Relaxed structures: amorphous In63Ge18Zn14Sn5 oxide

A learned potential made each cell by melting and quenching, and DFT then relaxed it at 0 K.

A cell of the glass, with its volume free (Ge7In24O59Sn2Zn5), relaxed in r2SCAN+rVV10:
97
Lattice="10.7525 0 0 0 10.7525 0 0 0 10.7525" pbc="T T T"
O 10.278 4.801 0.008
In 8.145 0.092 0.117
Zn 6.369 7.939 0.124
O 1.742 2.77 0.378
O 5.27 6.324 0.35
O 2.676 5.423 0.49
In 5.056 0.307 0.767
In 7.026 5.108 0.848
O 0.142 7.542 0.776
O 2.992 8.48 0.817
In 10.285 3 0.953
In 1.733 0.816 1.116
In 3.58 3.626 1.32
O 7.618 9.167 1.349
In 8.949 7.535 1.497
Ge 1.35 8.633 1.497
O 6.896 0.942 1.704
In 3.601 6.74 1.814
O 3.758 1.589 1.952
O 5.725 3.944 2.038
O 8.7 3.564 2.38
O 0.374 1.824 2.534
O 7.58 6.235 2.608
O 1.241 10.044 2.579
O 4.649 10.17 2.739
Zn 6.805 2.52 2.848
O 1.821 7.371 2.81
Zn 7.334 10.22 3.045
O 3.588 4.884 3.158
O 5.002 7.311 3.163
O 9.663 8.134 3.403
Ge 4.051 0.951 3.646
In 5.67 5.334 3.762
O 1.242 4.214 3.865
Ge 8.891 4.148 4.048
O 2.787 2.259 4.123
Ge 0.815 2.439 4.114
O 5.59 1.627 4.238
In 10.663 10.001 4.223
O 8.76 0.068 4.277
In 0.547 6.719 4.278
Sn 4.598 8.881 4.31
O 7.24 3.972 4.648
O 9.493 5.691 4.626
In 8.08 7.399 4.646
O 6.607 9.159 4.621
Ge 2.95 4.014 4.665
O 9.888 2.887 4.831
O 3.573 10.589 4.996
O 0.792 1.002 5.281
O 0.831 8.54 5.305
O 4.586 4.099 5.412
O 6.359 6.521 5.477
O 3.712 7.819 5.748
In 7.976 10.278 6.143
O 1.963 3.452 6.174
O 1.423 6.068 6.171
In 5.273 1.987 6.293
O 8.806 8.367 6.435
Zn 2.369 0.426 6.652
In 6.552 4.841 6.714
In 10.312 2.068 6.79
O 6.243 0.2 7.004
In 1.886 7.959 6.974
In 5.265 7.626 7.106
Ge 1.171 4.662 7.174
O 9.256 0.507 7.461
O 3.685 1.586 7.483
O 6.647 2.985 7.475
O 10.271 4.059 7.455
O 7.933 5.954 7.8
O 5.044 5.766 7.864
O 4.3 9.423 7.921
O 1.578 9.794 7.892
O 6.771 8.605 8.246
O 0.958 1.626 8.297
Sn 8.681 7.761 8.404
O 10.415 6.717 8.589
Ge 5.805 10.146 8.581
O 2.013 4.595 8.717
O 2.582 7.275 8.953
In 10.688 10.677 9.035
In 2.704 2.404 9.149
In 9.083 4.825 9.067
Zn 6.215 2.766 9.352
In 3.954 5.559 9.521
O 9.086 9.395 9.539
In 2.952 9.331 9.6
O 6.421 0.77 9.671
O 4.434 3.447 10.032
In 1.001 6.178 10.126
O 7.667 3.742 10.194
O 3.331 0.583 10.29
O 5.28 9.376 10.285
O 8.015 6.83 10.453
O 9.825 1.236 10.685
O 1.066 9.901 10.738

A cell of the glass, with its volume free (Ge7In24O60Sn2Zn6), relaxed in r2SCAN+rVV10:
99
Lattice="10.8242 0 0 0 10.8242 0 0 0 10.8242" pbc="T T T"
O 5.131 0.685 0.169
O 9.159 2.307 0.224
In 0.514 9.36 0.25
O 6.399 3.459 0.444
In 7.108 1.514 0.501
O 0.532 3.73 0.494
In 1.211 5.929 0.463
In 5.753 7.121 0.549
O 1.898 7.833 0.468
Ge 9.553 4.072 0.612
O 9.902 5.907 0.893
Zn 8.331 9.38 0.91
O 4.203 5.898 1.143
O 6.546 8.874 1.525
In 4.635 9.829 1.523
O 0.62 1.606 1.733
O 3.73 3.115 1.705
O 10.019 9.853 1.982
In 5.54 4.242 2.147
O 6.765 6.093 2.128
O 2.733 10.421 2.129
O 7.669 0.755 2.324
O 9.106 3.858 2.343
O 1.979 5.545 2.352
In 1.811 3.237 2.454
In 9.688 1.083 2.657
In 8.721 5.902 2.743
Ge 3.567 6.391 2.839
O 4.418 7.986 2.88
O 8.611 8 3.001
O 5.058 0.512 3.166
Ge 3.33 0.467 3.528
In 6.504 7.866 3.545
O 0.662 8.043 3.571
O 4.539 5.182 3.709
Ge 9.988 8.918 3.67
O 6.583 3.538 3.932
O 2.55 1.922 4
Zn 0.936 6.024 4.002
In 6.759 1.449 4.15
O 1.022 3.99 4.247
O 10.41 10.578 4.366
O 8.882 1.8 4.53
O 9.916 5.711 4.455
O 2.675 6.738 4.527
Zn 2.061 8.708 4.686
In 9.871 3.547 4.9
O 7.344 6.233 4.9
O 6.513 9.378 4.943
O 3.184 10.226 4.963
Sn 5.826 4.861 5.328
O 9.475 8.4 5.483
In 2.337 3.152 5.714
O 4.454 3.555 5.939
Ge 10.414 0.533 5.988
O 5.99 1.014 6.035
O 0.241 2.149 6.048
O 4.865 6.675 5.969
In 4.859 10.077 6.149
Sn 9.084 6.459 6.167
Ge 3.116 6.602 6.396
In 7.864 9.342 6.527
O 2.326 8.158 6.606
O 9.429 4.512 6.739
O 2.207 5.096 6.753
O 0.723 10.384 6.93
O 8.938 0.239 7.009
O 6.53 4.906 7.293
In 4.982 2.21 7.448
O 2.731 2.289 7.523
O 7.967 7.424 7.557
O 6.024 9.078 7.647
Zn 0.712 8.482 7.687
O 10.464 6.799 7.81
In 5.886 6.905 7.852
O 4.236 0.207 8.071
In 2.044 0.501 8.328
In 0.028 4.431 8.253
O 3.802 6.685 8.342
Zn 3.185 4.739 8.548
O 7.021 2.086 8.804
O 10.742 2.42 8.919
In 8.969 1.136 8.957
O 4.631 3.595 9.104
O 1.697 9.389 9.175
In 6.839 4.136 9.253
O 1.54 5.231 9.397
In 5.711 10.247 9.365
In 8.947 6.817 9.473
Zn 3.001 8.005 9.615
O 9.01 4.638 9.694
O 6.783 6.328 9.752
O 7.667 10.62 10.129
O 10.58 0.289 10.226
O 2.152 1.531 10.239
O 4.667 8.721 10.418
O 9.508 8.455 10.453
Ge 0.435 1.898 10.695
In 3.975 2.395 10.673

A cell of the glass, with its volume free (Ge7In26O62Sn2Zn5), relaxed in r2SCAN+rVV10:
102
Lattice="11.0609 0 0 0 11.0609 0 0 0 11.0609" pbc="T T T"
O 2.335 0.587 0.107
O 11.048 3.074 0.113
O 7.596 6.718 0.243
O 7.359 10.968 0.197
Sn 9.582 6.753 0.473
O 4.804 9.196 0.56
In 7.317 4.294 1.011
In 9.144 0.929 1.094
O 4.223 3.574 1.092
In 5.716 7.364 1.248
O 9.266 4.904 1.26
Zn 3.14 1.95 1.504
O 1.531 4.625 1.512
O 1.764 8.91 1.483
In 1.584 6.808 1.675
O 3.665 6.503 1.781
In 6.101 10.502 1.796
O 10.833 10.835 1.773
Zn 3.372 9.804 1.944
O 7.286 8.667 2.031
In 10.752 3.717 2.119
O 4.303 0.509 2.214
O 5.959 5.464 2.234
Ge 4.238 4.898 2.275
O 10.51 7.185 2.259
Zn 10.826 9.075 2.558
O 7.504 0.682 2.776
O 9.926 1.99 2.79
O 7.461 3.555 3.109
O 4.971 9.142 3.085
O 2.163 1.95 3.231
In 0.497 0.783 3.496
Ge 7.909 8.358 3.623
O 8.288 6.616 3.707
O 3.802 4.283 3.833
O 9.3 9.343 3.84
Ge 7.278 1.983 3.891
O 1.44 6.673 3.867
Zn 3.817 1.115 4.097
O 10.951 4.376 4.102
O 0.848 9.714 4.139
In 10.345 6.427 4.305
In 1.958 4.633 4.594
In 7.418 5.019 4.649
O 5.689 1.89 4.707
Ge 5.041 9.179 4.846
O 3.452 10.232 4.894
In 2.177 8.277 4.965
O 6.789 8.495 4.974
O 4.172 7.685 5.215
O 8.309 2.21 5.299
O 0.067 1.009 5.585
In 10.468 9.828 5.661
O 5.817 4.694 5.827
In 10.148 3.185 5.852
O 10.33 7.708 5.947
O 9.151 5.139 5.953
O 3.527 1.691 6.1
O 2.544 5.893 6.185
O 1.148 3.567 6.32
O 5.463 10.023 6.418
Sn 5.088 2.93 6.477
O 8.695 10.276 6.484
Zn 1.545 1.729 6.683
In 4.549 6.245 6.718
O 1.6 9.286 6.828
In 3.53 10.7 6.975
In 8.087 1.06 7.095
In 7.154 8.989 7.154
O 6.25 7.069 7.549
In 9.691 6.553 7.608
O 9.512 2.395 7.736
O 6.374 2.125 7.75
O 4.113 4.204 7.82
In 1.911 4.883 7.869
O 3.377 7.575 8.104
O 0.658 6.749 8.16
Ge 1.689 8.128 8.182
O 2.2 0.854 8.281
O 8.468 8.096 8.567
O 7.296 10.802 8.629
O 0.367 4.175 9.009
O 4.239 10.44 9.016
O 8.942 5.4 9.194
In 6.981 6.254 9.334
In 9.58 3.337 9.555
Ge 3.253 0.716 9.69
O 1.853 8.998 9.705
In 6.565 1.371 9.818
In 4.051 8.465 9.866
In 8.657 9.79 9.893
O 4.516 1.934 9.997
In 4.447 4.185 10.045
O 2.571 4.912 9.962
O 6.456 4.278 10.135
O 10.076 0.234 10.253
O 5.082 6.694 10.308
Ge 0.994 4.536 10.717
O 8.132 2.475 10.943
O 0.388 6.239 10.93
O 9.975 8.649 11.03
In 0.647 10.152 11.024

A cell of the glass, with its volume free (Ge7In24O60Sn2Zn6), relaxed in r2SCAN+rVV10:
99
Lattice="10.8006 0 0 0 10.8006 0 0 0 10.8006" pbc="T T T"
In 1.319 2.995 0.032
Ge 3.815 0.625 0.233
O 1.075 9.6 0.547
In 7.301 5.574 0.635
O 10.516 1.557 0.826
O 2.322 1.316 0.934
Ge 8.892 2.272 0.927
Zn 2.543 5.694 0.889
In 10.306 8.275 0.949
O 9.142 6.573 0.968
Zn 4.588 3.513 1.121
O 8.775 3.989 1.249
O 6.829 9.508 1.323
O 4.174 10.273 1.469
In 4.929 8.274 1.55
O 1.332 4.294 1.869
Sn 10.347 5.218 1.916
Sn 0.801 0.125 2.011
O 6.467 6.893 2.145
O 6.133 4.231 2.195
O 3.586 6.612 2.217
O 8.073 1.626 2.308
O 9.896 9.794 2.428
O 0.445 7.058 2.667
O 3.648 3.518 2.82
In 7.936 10.418 2.948
O 1.889 9.688 3.324
Zn 4.134 10.734 3.401
O 0.62 1.37 3.543
In 6.688 2.719 3.511
O 8.843 5.836 3.504
O 5.984 0.701 3.589
In 4.651 5.164 3.559
Ge 7.449 6.886 3.58
In 1.775 3.132 3.654
In 2.47 7.677 3.68
O 4.518 8.784 3.729
O 10.597 4.202 3.824
O 8.15 8.43 4.114
In 10.275 7.741 4.401
O 3.164 1.229 4.472
O 6.332 6.259 4.794
O 8.276 0.537 4.966
O 5.27 3.558 5.041
O 7.794 3.776 5.001
Ge 9.383 4.548 5.037
O 3.712 6.408 4.995
In 1.499 10.786 5.075
Zn 6.286 0.434 5.437
O 1.293 7.31 5.454
In 5.16 7.885 5.54
O 2.242 3.867 5.64
O 10.529 9.499 5.554
O 9.44 6.166 5.91
Zn 9.507 1.62 6.042
In 3.887 2.37 6.007
O 6.4 9.419 6.25
In 8.51 9.729 6.33
O 9.858 3.508 6.438
O 0.64 1.251 6.481
In 6.358 4.576 6.507
In 2.559 5.972 6.711
O 2.908 10.192 6.675
O 5.428 1.047 7.025
Zn 0.528 8.569 7.143
In 0.95 3.191 7.25
O 7.086 6.246 7.535
Ge 8.782 6.633 7.534
O 4.441 7.934 7.532
O 4.437 5.22 7.6
O 9.212 8.306 7.605
O 8.721 0.61 7.688
In 4.789 9.961 7.794
O 3.102 2.415 7.935
In 1.993 0.588 8.128
O 6.374 3.314 8.175
O 1.55 4.839 8.264
O 1.476 7.271 8.256
In 6.963 1.429 8.608
O 0.698 9.848 8.686
O 9.655 5.902 8.812
In 5.314 6.729 9.023
O 0.635 1.95 9.098
In 4.464 3.657 9.069
Ge 0.556 5.878 9.338
O 6.41 10.253 9.29
In 9.989 0.377 9.432
O 3.441 10.522 9.52
In 2.202 8.602 9.836
O 6.949 7.55 10.114
O 8.334 1.667 10.19
O 5.669 5.067 10.316
Ge 7.326 9.231 10.441
O 9.065 9.515 10.398
O 0.065 4.608 10.534
O 4.046 7.787 10.45
O 4.911 1.949 10.628
O 3.127 4.128 10.633
O 1.144 6.908 10.752

A cell of the glass, with its volume free (Ge7In24O59Sn2Zn5), relaxed in r2SCAN+rVV10:
97
Lattice="10.8924 0 0 0 10.8924 0 0 0 10.8924" pbc="T T T"
Sn 2.975 10.099 0.11
Ge 4.984 1.863 0.43
Zn 6.13 6.372 0.405
O 0.876 2.888 0.472
O 4.236 6.135 0.511
In 8.427 1.343 0.564
O 3.634 2.958 0.588
Ge 8.317 4.703 0.664
O 1.839 8.608 0.734
O 10.18 0.228 0.981
O 1.734 5.83 1.062
O 7.282 10.627 1.341
Ge 6.344 9.134 1.44
O 4.558 9.28 1.417
O 10.099 8.072 1.463
O 2.153 0.295 1.607
O 6.788 4.772 1.613
O 6.7 7.47 1.942
O 9.463 5.049 1.967
Ge 3.263 5.754 1.971
Zn 0.038 6.39 2.047
In 0.466 9.743 2.044
In 2.079 2.342 2.074
O 5.318 1.578 2.153
O 8.264 2.214 2.447
O 3.257 4.265 2.906
In 7.025 0.732 3.209
O 3.718 6.849 3.306
O 0.687 3.186 3.395
In 9.6 3.404 3.4
In 7.206 5.996 3.37
In 4.063 8.946 3.413
O 6.205 9.535 3.415
In 4.869 3.01 3.569
O 1.981 9.16 3.64
O 0.38 6.221 3.939
O 0.233 0.086 3.95
O 3.086 1.934 4.023
O 8.479 7.625 4.145
O 8.508 10.387 4.137
O 5.777 4.679 4.403
O 8.524 4.77 4.642
Zn 1.487 7.612 4.607
Ge 7.374 8.907 4.668
O 6.277 1.862 4.815
In 2.147 0.139 4.861
In 1.875 3.537 4.985
Zn 4.37 6.003 5.036
Ge 9.793 0.299 5.056
O 6.067 7.354 5.134
O 9.471 2.039 5.232
O 4.119 10.135 5.152
In 9.72 6.376 5.444
In 7.136 3.786 5.931
O 3.223 4.651 6.077
O 3.035 7.21 6.088
O 1.447 1.799 6.174
O 7.032 9.713 6.175
O 0.367 7.488 6.314
In 5.808 0.575 6.432
O 0.45 4.678 6.42
O 9.976 10.583 6.7
O 1.87 10.01 6.835
Ge 6.592 7.041 6.873
O 8.312 6.965 6.95
In 10.484 2.775 7.046
In 3.726 8.961 6.995
O 5.982 5.376 7.122
Sn 1.723 6.067 7.205
O 5.949 2.679 7.307
O 8.597 3.496 7.427
In 4.433 4.098 7.733
O 4.311 10.849 7.731
O 5.543 8.073 7.832
In 0.312 9.017 7.808
In 2.423 1.014 7.939
Zn 8.604 10.436 8.126
O 6.889 0.327 8.317
O 0.795 2.475 8.682
O 1.233 7.313 8.735
In 7.534 2.415 8.821
O 3.537 2.589 8.757
O 2.864 5.294 8.819
O 9.554 9.029 9.03
In 5.622 9.798 9.212
O 9.127 1.073 9.408
O 3.703 8.804 9.536
O 1.641 10.8 9.568
In 2.177 3.627 9.974
In 0.168 1.215 10.283
In 2.587 7.115 10.308
O 4.565 0.359 10.511
O 8.004 6.145 10.531
O 6.497 2.313 10.624
O 8.8 3.371 10.571
O 6.78 8.678 10.585
In 8.9 8.065 10.695

A cell of the glass, with its volume free (Ge7In26O63Sn2Zn6), relaxed in r2SCAN+rVV10:
104
Lattice="11.0134 0 0 0 11.0134 0 0 0 11.0134" pbc="T T T"
O 4.856 3.284 0.103
O 7.76 4.962 0.06
O 2.566 1.599 0.467
In 8.924 1.755 0.472
O 6.762 8.474 0.467
O 0.052 2.386 0.611
O 0.958 10.546 0.588
In 4.316 7.621 0.833
Zn 6.046 4.8 0.899
Sn 1.502 6.07 1.026
O 7.657 0.229 1.081
Zn 0.064 8.917 1.239
Ge 3.875 2.49 1.342
In 9.433 4.975 1.28
In 5.779 10.511 1.417
O 3.942 9.562 1.459
Ge 0.746 1.012 1.621
O 9.162 8.857 1.702
O 3.328 6.067 1.875
O 8.585 3.137 2.054
O 10.089 0.683 2.195
O 4.791 1.227 2.157
O 0.719 7.505 2.248
Zn 7.468 7.679 2.179
O 0.325 4.901 2.334
O 3.171 3.256 2.722
O 5.536 7.336 2.696
O 5.719 4.622 2.764
O 8.622 6.17 2.812
O 1.691 0.776 3.123
In 8.732 10.342 3.096
O 6.755 9.732 3.185
Zn 10.564 6.601 3.478
Ge 9.162 2.524 3.606
Sn 4.29 5.874 3.628
O 10.909 2.54 3.832
In 1.542 3.788 3.95
In 3.784 1.214 4.028
In 7.172 5.1 4.148
O 8.441 1.078 4.278
O 2.476 5.527 4.434
In 5.653 8.751 4.592
O 10.202 9.798 4.553
O 3.932 10.182 4.615
O 8.665 3.807 4.725
In 0.164 0.589 4.794
O 5.567 1.906 4.947
O 7.126 7.055 4.985
O 4.202 7.378 5.061
O 2.903 2.562 5.411
O 5.252 4.861 5.424
O 10.607 6.474 5.41
Zn 6.914 0.822 5.616
O 1.669 8.334 5.905
Ge 2.824 9.686 5.899
O 1.75 0.068 6.14
O 0.978 4.217 6.244
In 1.659 6.191 6.239
In 10.627 8.521 6.169
O 6.666 9.882 6.249
In 9.955 4.289 6.342
O 10.567 1.937 6.359
In 4.804 3.031 6.518
Zn 4.717 6.352 6.613
Ge 7.61 6.87 6.659
O 8.088 5.21 6.875
O 8.681 8.225 6.888
In 1.605 2.224 7.032
O 3.856 9.142 7.198
O 7.941 0.745 7.299
Ge 8.167 9.961 7.372
O 10.028 10.137 7.531
O 6.177 7.07 7.649
O 5.078 1.214 7.734
O 3.18 6.163 7.83
In 9.519 1.684 8.235
O 0.413 7.226 8.156
In 5.231 10.224 8.34
O 9.77 3.775 8.404
O 5.708 3.962 8.411
O 2.91 3.135 8.477
O 0.645 1.476 8.808
In 2.738 7.99 8.822
O 7.314 9.549 8.92
In 7.877 4.505 9.014
O 8.555 6.689 9.136
O 2.184 9.987 9.12
In 0.222 10.417 9.316
In 3.903 4.785 9.42
In 5.76 2.05 9.521
Ge 10.261 7.037 9.488
In 6.494 7.492 9.658
O 4.623 8.595 9.673
O 7.799 2.44 9.779
O 9.489 0.327 10.002
In 1.418 2.896 10.093
O 10.283 8.667 10.23
O 5.066 0.24 10.366
O 5.19 6.051 10.575
O 2.24 4.635 10.763
O 10.716 5.936 10.818
O 2.304 7.525 10.833
In 8.421 9.684 10.847
In 3.069 10.532 10.905
